Relaxed surfaces of PdBi (P63/mmc)

Miller indices refer to the conventional cell with roughly a = 4.2 Å, c = 5.7 Å. A slab's termination, or an adsorbate's site, needn't be the most stable one. Unless it was free, the lattice is the bulk crystal's, which may come from another functional.

A (10-10) slab (6 Bi and 6 Pd atoms), relaxed in RPBE:
12
Lattice="4.3527 0 0 0 5.8321 0 0 0 24.5121" pbc="T T F"
Bi 0 4.374 7.433
Pd 2.176 2.935 8.555
Pd 2.176 5.813 8.555
Bi 0 1.458 9.659
Bi 2.176 4.374 11.05
Pd 0 0 12.256
Pd 0 2.916 12.256
Bi 2.176 1.458 13.462
Bi 0 4.374 14.853
Pd 2.176 0.019 15.957
Pd 2.176 2.897 15.957
Bi 0 1.458 17.08

A (10-10) slab with O added as an adsorbate (12 Bi, 1 O and 12 Pd atoms), relaxed in RPBE with the first 14 atoms held:
25
Lattice="4.3527 5.8321 0 -4.3527 5.8321 0 0 0 24.5121" pbc="T T F"
Bi 0 4.374 6.183
Bi 0 10.206 6.183
Pd -2.176 2.935 7.305
Pd 2.176 2.935 7.305
Pd -2.176 5.813 7.305
Pd 2.176 5.813 7.305
Bi 0 1.458 8.409
Bi 0 7.29 8.409
Bi -2.176 4.374 9.8
Bi 2.176 4.374 9.8
Pd 0 0 11.006
Pd 0 2.916 11.006
Pd 0 5.832 11.006
Pd 0 8.748 11.006
Bi -2.159 7.283 12.266
Bi 2.159 7.283 12.266
Bi 0 4.396 13.471
Bi 0 10.065 13.616
Pd -2.091 2.877 14.807
Pd 2.092 2.878 14.807
Pd -2.107 5.824 14.765
Pd 2.107 5.824 14.765
O 0 2.732 15.71
Bi 0 7.402 15.8
Bi 0 0.675 16.213

A (10-10) slab with O added as an adsorbate (12 Bi, 1 O and 12 Pd atoms), relaxed in RPBE with the first 14 atoms held:
25
Lattice="4.3527 5.8321 0 -4.3527 5.8321 0 0 0 24.5121" pbc="T T F"
Bi 0 4.374 6.183
Bi 0 10.206 6.183
Pd -2.176 2.935 7.305
Pd 2.176 2.935 7.305
Pd -2.176 5.813 7.305
Pd 2.176 5.813 7.305
Bi 0 1.458 8.409
Bi 0 7.29 8.409
Bi -2.176 4.374 9.8
Bi 2.176 4.374 9.8
Pd 0 0 11.006
Pd 0 2.916 11.006
Pd 0 5.832 11.006
Pd 0 8.748 11.006
Bi -2.155 7.29 12.236
Bi 2.155 7.29 12.236
Bi 0 4.381 13.534
Bi 0 10.195 13.537
Pd -2.122 5.837 14.714
Pd 2.122 5.837 14.714
Pd -2.123 8.739 14.719
Pd 2.123 8.739 14.719
Bi 0 1.449 15.867
Bi 0 7.287 15.871
O 0 1.381 17.824

A (10-10) slab (12 Bi and 12 Pd atoms), relaxed in RPBE with the first 14 atoms held:
24
Lattice="4.3527 5.8321 0 -4.3527 5.8321 0 0 0 24.5121" pbc="T T F"
Bi 0 4.374 6.183
Bi 0 10.206 6.183
Pd -2.176 2.935 7.305
Pd 2.176 2.935 7.305
Pd -2.176 5.813 7.305
Pd 2.176 5.813 7.305
Bi 0 1.458 8.409
Bi 0 7.29 8.409
Bi -2.176 4.374 9.8
Bi 2.176 4.374 9.8
Pd 0 0 11.006
Pd 0 2.916 11.006
Pd 0 5.832 11.006
Pd 0 8.748 11.006
Bi -2.177 7.289 12.219
Bi 2.177 7.289 12.218
Bi 0 4.372 13.6
Bi 0 10.201 13.606
Pd -2.174 5.853 14.707
Pd 2.174 5.853 14.706
Pd -2.183 8.722 14.71
Pd 2.183 8.721 14.71
Bi 0 1.445 15.84
Bi 0 7.295 15.835
